Relaxed structures: I41md TaP(001) on Pmc21 ScAlN2(010) [wurtzite (10-10)]

3 cells of TaP(001) on 2 of ScAlN2(010), with [010] along [100]; the film is strained by +0.1% and −0.9% in the plane and +0.5% along its normal. The learned potential PET-MAD placed the film on the substrate, for up to three pairs of terminations. DFT then relaxed up to 6 Å on each side of the interface, with the rest of the substrate held and the rest of the film rigid, and the same atoms of each slab alone.

The strained slab of I41md TaP(001) alone (15 P and 15 Ta atoms), relaxed in r2SCAN+rVV10:
30
Lattice="3.3217 0 0 0 9.8678 0 0 0 25.6" pbc="T T F"
Ta 1.662 1.224 6.595
Ta 1.662 4.513 6.596
Ta 1.662 7.803 6.596
P 0.001 2.868 7.437
P 0.001 6.158 7.436
P 0.001 9.447 7.438
Ta 1.662 2.868 9.337
Ta 1.662 6.157 9.337
Ta 1.662 9.447 9.337
P 0.001 1.224 10.3
P 0.001 4.513 10.3
P 0.001 7.802 10.3
Ta 0.001 2.869 12.196
Ta 0.001 6.158 12.196
Ta 0.001 9.447 12.196
P 1.662 1.224 13.149
P 1.662 4.513 13.149
P 1.662 7.802 13.149
Ta 0.002 1.214 15.022
Ta 0.002 4.503 15.022
Ta 0.002 7.792 15.022
P 1.664 2.858 15.998
P 1.664 6.147 15.998
P 1.664 9.437 15.998
Ta 1.668 1.211 17.942
Ta 1.668 4.5 17.942
Ta 1.668 7.79 17.942
P 0.004 2.857 18.866
P 0.004 6.146 18.866
P 0.004 9.436 18.866
